Relaxed surfaces of Nb14S5 (Pnma)

Miller indices refer to the conventional cell with roughly a = 18.4 Å, b = 3.3 Å, c = 19.6 Å. A slab's termination, or an adsorbate's site, needn't be the most stable one. Unless it was free, the lattice is the bulk crystal's, which may come from another functional.

A (100) slab (56 Nb and 20 S atoms), relaxed in PBEsol:
76
Lattice="3.3588 0 0 0 19.6869 0 0 0 35.0023" pbc="T T F"
S 2.519 1.762 7.591
Nb 0.84 3.756 7.799
Nb 2.519 5.92 8.359
Nb 0.84 8.102 9.123
Nb 0.84 0.83 9.268
S 0.84 17.918 9.605
Nb 2.519 3.032 9.869
Nb 2.519 10.11 10.258
Nb 0.84 5.084 10.512
S 0.84 14.57 10.484
Nb 2.519 16.417 10.705
S 2.519 0.646 11.12
Nb 2.519 7.133 11.194
Nb 0.84 12.079 11.538
Nb 0.84 2.25 12.022
Nb 0.84 18.65 11.955
Nb 0.84 8.964 12.292
S 0.84 6.305 12.823
Nb 2.519 4.432 12.898
Nb 0.84 15.257 12.907
S 2.519 13.33 12.993
Nb 2.519 10.7 13.469
Nb 2.519 0.961 13.842
Nb 2.519 17.407 13.82
Nb 2.519 7.425 14.298
Nb 0.84 12.516 14.681
S 0.84 18.997 14.683
Nb 0.84 3.274 15.153
S 2.519 5.129 15.257
Nb 2.519 14.595 15.364
Nb 0.84 9.476 15.462
Nb 0.84 16.683 15.982
S 2.519 1.739 16.203
Nb 2.519 19.004 16.593
Nb 0.84 6.352 16.688
S 2.519 8.274 16.806
Nb 2.519 11.452 16.89
Nb 2.519 3.987 17.505
Nb 0.84 13.83 17.497
Nb 0.84 1.609 18.112
S 0.84 18.118 18.196
Nb 2.519 16.196 18.314
Nb 0.84 9.161 18.41
S 0.84 11.583 18.799
Nb 2.519 6.839 19.021
Nb 2.519 19.319 19.541
Nb 0.84 4.752 19.639
S 0.84 14.972 19.746
Nb 2.519 13.117 19.849
Nb 2.519 2.672 20.322
S 2.519 9.154 20.319
Nb 0.84 17.269 20.705
Nb 0.84 7.563 21.182
Nb 0.84 10.804 21.161
Nb 0.84 0.856 21.533
S 0.84 3.486 22.009
Nb 2.519 5.414 22.095
Nb 0.84 14.275 22.105
S 2.519 16.148 22.179
Nb 2.519 18.808 22.71
Nb 2.519 8.806 23.048
Nb 2.519 12.094 22.981
Nb 2.519 2.236 23.464
Nb 0.84 16.977 23.808
S 0.84 10.489 23.883
Nb 0.84 6.574 24.297
S 2.519 4.726 24.519
Nb 2.519 14.928 24.49
Nb 0.84 0.267 24.744
Nb 0.84 12.876 25.134
S 2.519 8.074 25.397
Nb 2.519 10.674 25.734
Nb 2.519 17.945 25.879
Nb 0.84 15.764 26.643
Nb 2.519 13.599 27.203
S 0.84 11.605 27.411

A (101) slab (56 Nb and 20 S atoms), relaxed in PBEsol with the first 36 atoms held:
76
Lattice="3.3588 0 0 0 26.9371 0 0 0 29.3875" pbc="T T F"
Nb 2.519 10.738 11.643
Nb 2.519 15.443 11.648
Nb 0.84 24.81 11.908
Nb 2.519 3.054 12.041
Nb 2.519 22.628 12.204
Nb 0.84 20.536 12.492
Nb 0.84 13.174 12.655
Nb 2.519 18.355 12.787
Nb 0.84 0.784 13.047
Nb 0.84 5.49 13.052
Nb 2.519 7.899 13.382
Nb 0.84 16.339 13.705
S 0.84 3.164 13.939
Nb 0.84 10.143 13.944
S 2.519 11.904 14.113
Nb 2.519 25.512 14.223
S 0.84 18.847 14.538
Nb 0.84 23.036 14.481
Nb 2.519 14.438 14.727
S 2.519 5.742 14.927
Nb 2.519 20.7 14.917
Nb 2.519 1.835 15.244
Nb 0.84 7.455 15.538
S 0.84 26.911 15.492
Nb 0.84 12.368 15.904
Nb 2.519 17.544 15.882
Nb 0.84 4.312 16.135
S 2.519 23.084 16.25
Nb 2.519 9.716 16.396
Nb 0.84 15.406 16.824
Nb 0.84 24.839 16.834
S 2.519 19.657 17.177
S 2.519 13.674 17.305
Nb 0.84 21.543 17.417
Nb 2.519 6.402 17.486
Nb 0.84 1 17.731
S 0.84 2.663 7.395
Nb 2.519 0.841 7.954
Nb 0.84 6.381 8.673
Nb 2.519 3.913 8.834
Nb 0.84 25.807 8.938
Nb 2.519 8.573 9.073
S 2.519 16.43 9.173
S 0.84 10.364 9.7
Nb 0.84 14.642 9.778
Nb 0.84 1.833 9.923
Nb 0.84 22.26 10.001
S 2.519 24.237 10.037
Nb 2.519 20.081 10.164
Nb 0.84 17.783 10.532
S 0.84 4.325 10.615
S 2.519 13.006 10.642
Nb 2.519 6.094 10.837
Nb 2.519 26.833 10.992
Nb 0.84 8.337 11.269
S 0.84 10.92 17.869
Nb 2.519 3.212 18.246
S 2.519 26.129 18.271
Nb 0.84 18.223 18.373
Nb 0.84 8.41 18.536
Nb 2.519 23.465 18.786
Nb 0.84 13.114 18.942
Nb 2.519 15.734 18.965
Nb 0.84 5.258 19.338
Nb 2.519 10.44 19.598
Nb 2.519 20.336 19.608
Nb 0.84 25.379 19.988
S 0.84 2.653 20.127
Nb 2.519 0.908 20.154
S 2.519 17.863 20.184
Nb 2.519 7.312 20.6
Nb 0.84 22.279 20.658
S 0.84 9.171 21.059
Nb 2.519 4.16 21.186
Nb 2.519 24.032 21.709
S 0.84 5.856 21.942

A (001) slab (56 Nb and 20 S atoms), relaxed in PBEsol with the first 44 atoms held:
76
Lattice="3.3588 0 0 0 18.3857 0 0 0 34.6498" pbc="T T F"
Nb 0.84 3.678 11.742
S 0.84 18.119 11.747
Nb 2.519 13.684 12.262
Nb 2.519 9.02 12.733
S 2.519 2.215 12.956
Nb 0.84 15.799 13.011
Nb 0.84 6.606 13.338
S 2.519 11.408 13.393
Nb 2.519 18.212 13.616
Nb 2.519 4.491 14.087
S 0.84 8.926 14.602
Nb 0.84 12.871 14.608
Nb 0.84 2.169 14.818
Nb 2.519 15.248 15.098
Nb 2.519 7.311 15.438
Nb 2.519 10.469 15.698
Nb 0.84 17.442 15.822
S 2.519 3.258 16.348
Nb 0.84 5.14 16.504
S 2.519 13.07 16.531
Nb 2.519 0.921 17.126
Nb 0.84 8.584 17.233
Nb 0.84 14.695 17.415
S 2.519 16.611 17.416
Nb 0.84 11.744 17.702
Nb 2.519 6.641 18.49
S 0.84 1.774 18.776
Nb 2.519 3.691 18.778
Nb 2.519 9.802 18.959
Nb 0.84 17.465 19.067
S 0.84 5.315 19.662
Nb 2.519 13.246 19.688
S 0.84 15.128 19.845
Nb 2.519 0.944 20.371
Nb 0.84 7.917 20.495
Nb 0.84 11.074 20.755
Nb 0.84 3.138 21.095
Nb 2.519 16.217 21.374
Nb 2.519 5.515 21.585
S 2.519 9.459 21.591
Nb 0.84 13.895 22.106
Nb 0.84 0.173 22.577
S 0.84 6.978 22.8
Nb 2.519 11.78 22.854
Nb 2.519 0.506 7.471
Nb 2.519 15.746 8.148
Nb 0.84 2.373 8.683
S 2.519 7.483 8.758
Nb 0.84 5.558 9.136
Nb 0.84 17.676 9.098
Nb 2.519 9.966 9.542
S 2.519 3.862 9.729
S 2.519 12.402 9.858
Nb 0.84 14.324 9.988
Nb 0.84 8.193 10.535
Nb 2.519 1.28 10.618
Nb 2.519 16.494 10.933
Nb 2.519 6.051 11.24
Nb 0.84 11.342 11.512
Nb 2.519 2.536 23.217
S 0.84 16.186 23.226
Nb 0.84 9.355 23.442
Nb 0.84 4.703 23.914
Nb 2.519 14.751 24.416
S 2.519 0.256 24.549
Nb 2.519 7.087 24.676
Nb 0.84 12.385 24.955
Nb 0.84 1.931 25.351
Nb 0.84 17.086 25.417
Nb 2.519 10.24 25.629
Nb 2.519 4.184 25.981
S 0.84 6.035 26.347
S 0.84 14.778 26.399
Nb 0.84 8.474 26.624
Nb 2.519 12.952 26.947
S 0.84 11.039 27.375

A (201) slab (112 Nb and 40 S atoms), relaxed in PBEsol with the first 74 atoms held:
152
Lattice="3.3588 0 0 0 43.455 0 0 0 31.3821" pbc="T T F"
Nb 2.519 5.714 12.084
Nb 2.519 18.782 12.132
Nb 0.84 3.513 12.333
Nb 0.84 7.88 12.477
Nb 0.84 21.455 12.483
Nb 0.84 24.944 12.472
Nb 0.84 16.449 12.611
Nb 2.519 33.107 12.557
Nb 2.519 1.389 12.717
Nb 0.84 28.186 12.771
Nb 2.519 39.838 12.845
Nb 2.519 9.958 12.851
Nb 2.519 36.349 12.856
Nb 2.519 14.325 12.995
Nb 0.84 12.124 13.244
Nb 0.84 42.511 13.196
S 0.84 5.64 13.901
Nb 2.519 30.157 13.909
S 0.84 18.668 13.978
Nb 2.519 23.34 13.999
S 0.84 32.013 13.984
Nb 0.84 34.691 14.239
Nb 2.519 26.514 14.403
Nb 0.84 37.922 14.456
S 0.84 40.492 14.617
Nb 2.519 20.291 14.684
Nb 2.519 3.986 14.776
Nb 2.519 7.286 14.835
S 2.519 43.32 14.933
Nb 0.84 1.661 15.011
Nb 2.519 17.01 14.972
Nb 0.84 9.642 15.143
S 0.84 24.781 15.109
Nb 0.84 14.541 15.228
Nb 2.519 12.076 15.663
Nb 2.519 32.826 15.719
Nb 0.84 22.252 15.912
Nb 0.84 28.594 16.016
Nb 2.519 36.141 16.185
Nb 2.519 39.567 16.251
S 2.519 30.44 16.356
Nb 0.84 42.186 16.405
S 2.519 5.595 16.661
Nb 0.84 19.014 16.687
S 2.519 9.141 16.84
S 0.84 16.529 16.812
S 2.519 26.926 16.846
S 0.84 34.314 16.818
Nb 2.519 24.441 16.97
S 0.84 37.86 16.997
Nb 2.519 1.269 17.253
S 0.84 13.015 17.302
Nb 0.84 3.888 17.407
Nb 0.84 7.314 17.473
Nb 2.519 14.861 17.642
Nb 2.519 21.203 17.746
Nb 0.84 10.629 17.938
Nb 0.84 31.379 17.995
Nb 2.519 28.914 18.43
S 2.519 18.674 18.549
Nb 2.519 33.813 18.515
Nb 2.519 41.793 18.646
S 0.84 0.135 18.724
Nb 0.84 26.445 18.685
Nb 0.84 36.169 18.822
Nb 0.84 39.469 18.881
S 2.519 2.963 19.041
Nb 0.84 23.164 18.974
Nb 2.519 5.533 19.202
Nb 0.84 16.941 19.255
Nb 2.519 8.764 19.419
S 2.519 11.442 19.674
Nb 0.84 20.115 19.659
S 2.519 24.787 19.68
Nb 2.519 7.259 7.738
Nb 0.84 40.203 7.7
S 2.519 4.818 7.895
Nb 0.84 2.954 8.101
Nb 2.519 10.593 8.115
Nb 2.519 14.249 8.152
Nb 0.84 16.424 8.239
S 2.519 23.46 8.227
S 2.519 1.1 8.328
S 0.84 8.855 8.31
S 2.519 26.943 8.45
S 0.84 34.297 8.42
S 0.84 12.401 8.463
Nb 0.84 36.902 8.573
Nb 2.519 42.101 8.74
S 0.84 30.878 8.932
Nb 2.519 19.05 8.995
Nb 0.84 21.78 9.215
Nb 0.84 25.101 9.235
Nb 2.519 32.682 9.347
Nb 2.519 39.004 9.387
Nb 0.84 5.737 9.641
Nb 0.84 28.365 9.689
Nb 2.519 3.248 10.131
Nb 2.519 8.153 10.166
Nb 0.84 0.735 10.289
S 2.519 36.433 10.253
Nb 0.84 10.576 10.417
Nb 2.519 16.246 10.384
S 0.84 18.049 10.393
Nb 0.84 13.904 10.513
Nb 0.84 40.95 10.624
S 2.519 20.783 10.71
Nb 2.519 23.378 10.848
Nb 0.84 34.679 10.891
Nb 2.519 26.613 11.068
S 2.519 29.297 11.32
Nb 0.84 37.932 11.338
S 2.519 12.213 11.409
Nb 0.84 31.186 11.382
S 2.519 42.616 11.352
Nb 0.84 13.297 19.718
S 2.519 37.814 19.69
Nb 2.519 31.374 20.428
Nb 2.519 1.014 20.561
Nb 0.84 29.156 20.638
Nb 0.84 3.656 20.782
Nb 0.84 7.042 20.841
Nb 0.84 33.545 20.828
Nb 2.519 15.185 20.971
Nb 0.84 42.074 20.967
Nb 0.84 10.326 21.083
Nb 2.519 21.983 21.128
Nb 2.519 26.967 21.071
Nb 2.519 18.454 21.176
Nb 2.519 35.64 21.188
Nb 2.519 39.925 21.273
Nb 0.84 37.77 21.506
Nb 0.84 24.584 21.563
Nb 2.519 12.471 22.048
Nb 2.519 5.363 22.408
Nb 0.84 16.755 22.432
S 0.84 31.389 22.403
Nb 2.519 8.547 22.539
Nb 0.84 20.074 22.621
S 0.84 0.676 22.661
Nb 2.519 2.518 22.746
S 0.84 14.225 22.687
S 0.84 22.494 22.916
Nb 2.519 29.534 22.885
Nb 2.519 33.257 23.039
S 2.519 25.482 23.246
Nb 0.84 27.336 23.227
Nb 2.519 42.288 23.162
S 0.84 6.927 23.463
Nb 0.84 35.47 23.52
Nb 0.84 40.055 23.557
Nb 2.519 37.733 23.781

A (103) slab (112 Nb and 40 S atoms), relaxed in PBEsol:
152
Lattice="3.3588 0 0 0 58.5651 0 0 0 28.3378" pbc="T T F"
S 2.519 47.737 7.671
Nb 0.84 49.599 7.738
Nb 2.519 7.262 7.882
Nb 0.84 16.156 7.92
S 2.519 4.385 7.959
S 2.519 51.521 8.043
Nb 2.519 18.463 8.053
S 2.519 14.328 8.174
S 0.84 20.361 8.243
S 0.84 11.41 8.676
Nb 0.84 22.768 8.798
Nb 0.84 2.681 8.891
S 0.84 25.425 8.886
Nb 0.84 8.956 9.028
Nb 0.84 5.817 9.28
Nb 0.84 37.178 9.422
Nb 2.519 34.662 9.509
Nb 0.84 46.934 9.515
Nb 2.519 53.613 9.62
Nb 2.519 27.135 9.845
S 2.519 45.062 9.756
Nb 2.519 49.341 9.796
Nb 0.84 13.544 9.9
Nb 0.84 32.56 9.873
Nb 0.84 51.587 9.951
Nb 2.519 0.819 10.111
Nb 2.519 16.048 10.098
Nb 0.84 18.332 10.148
Nb 2.519 20.877 10.144
Nb 2.519 24.146 10.3
Nb 2.519 39.166 10.318
Nb 2.519 42.594 10.283
Nb 2.519 10.975 10.463
Nb 2.519 30.26 10.526
Nb 2.519 4.038 10.621
S 2.519 55.798 10.737
Nb 2.519 7.593 11.021
S 0.84 28.539 10.964
S 2.519 36.746 11.12
S 0.84 9.424 11.53
Nb 0.84 57.52 11.541
Nb 0.84 25.935 11.647
Nb 0.84 44.406 11.59
Nb 0.84 35.091 11.698
Nb 0.84 41.014 11.655
Nb 2.519 46.837 11.811
Nb 0.84 2.325 11.898
S 0.84 20.119 11.887
Nb 0.84 49.092 11.945
Nb 0.84 54.204 11.904
Nb 0.84 22.574 12.073
Nb 2.519 32.86 12.066
Nb 2.519 13.615 12.266
Nb 0.84 15.908 12.284
Nb 2.519 51.628 12.294
Nb 0.84 5.514 12.394
Nb 0.84 38.023 12.451
Nb 2.519 18.297 12.63
Nb 0.84 30.552 12.766
Nb 2.519 27.972 12.885
Nb 0.84 11.411 12.999
S 2.519 39.777 13.047
Nb 2.519 0.634 13.219
Nb 2.519 24.693 13.424
Nb 2.519 56.119 13.427
Nb 2.519 42.414 13.476
S 2.519 44.897 13.467
Nb 0.84 8.212 13.677
S 2.519 53.636 13.741
S 2.519 22.024 13.831
Nb 2.519 3.716 13.973
S 2.519 6.389 13.957
Nb 2.519 35.861 14.029
S 0.84 50.869 13.958
S 0.84 13.882 14.052
Nb 2.519 49.072 14.129
Nb 0.84 33.427 14.209
S 2.519 10.052 14.285
Nb 0.84 46.638 14.309
S 0.84 17.545 14.38
Nb 0.84 20.217 14.364
S 2.519 31.63 14.38
S 0.84 1.91 14.507
S 0.84 28.863 14.597
Nb 2.519 15.721 14.661
Nb 0.84 26.379 14.911
S 0.84 37.601 14.871
Nb 0.84 40.084 14.861
Nb 0.84 57.806 14.914
Nb 0.84 23.3 15.119
Nb 2.519 12.523 15.339
S 0.84 42.721 15.291
Nb 0.84 54.527 15.453
Nb 2.519 51.947 15.572
Nb 0.84 5.637 15.708
Nb 2.519 18.42 15.943
Nb 2.519 44.475 15.887
Nb 0.84 30.871 16.043
Nb 2.519 8.026 16.053
Nb 0.84 10.318 16.072
Nb 2.519 1.359 16.265
Nb 0.84 49.639 16.272
Nb 2.519 21.608 16.44
Nb 2.519 28.295 16.434
Nb 2.519 33.407 16.393
S 2.519 3.815 16.451
Nb 0.84 35.662 16.526
Nb 2.519 47.408 16.639
Nb 2.519 38.092 16.748
Nb 2.519 41.485 16.682
Nb 2.519 56.564 16.69
S 2.519 14.51 16.808
Nb 2.519 24.979 16.796
S 0.84 45.752 17.218
Nb 0.84 16.34 17.317
S 2.519 53.96 17.374
S 0.84 26.701 17.601
Nb 0.84 19.896 17.717
Nb 0.84 52.238 17.811
Nb 0.84 12.959 17.874
Nb 0.84 43.332 18.019
Nb 0.84 58.353 18.038
Nb 0.84 39.905 18.055
Nb 0.84 3.056 18.194
Nb 2.519 5.602 18.189
Nb 0.84 7.886 18.24
Nb 0.84 23.115 18.226
Nb 2.519 10.39 18.438
Nb 2.519 30.912 18.387
Nb 0.84 33.158 18.541
Nb 2.519 49.939 18.465
Nb 0.84 55.364 18.492
S 0.84 37.436 18.582
Nb 0.84 28.885 18.718
Nb 2.519 35.564 18.822
Nb 0.84 47.837 18.828
Nb 2.519 45.321 18.916
Nb 2.519 18.117 19.057
Nb 2.519 14.978 19.309
Nb 2.519 21.253 19.447
Nb 2.519 1.166 19.539
S 2.519 57.074 19.452
S 2.519 12.524 19.662
S 2.519 3.573 20.095
S 0.84 9.605 20.164
Nb 0.84 5.471 20.285
S 0.84 30.978 20.295
Nb 2.519 7.778 20.418
S 0.84 19.549 20.379
Nb 0.84 16.671 20.456
Nb 2.519 32.9 20.6
S 0.84 34.761 20.667
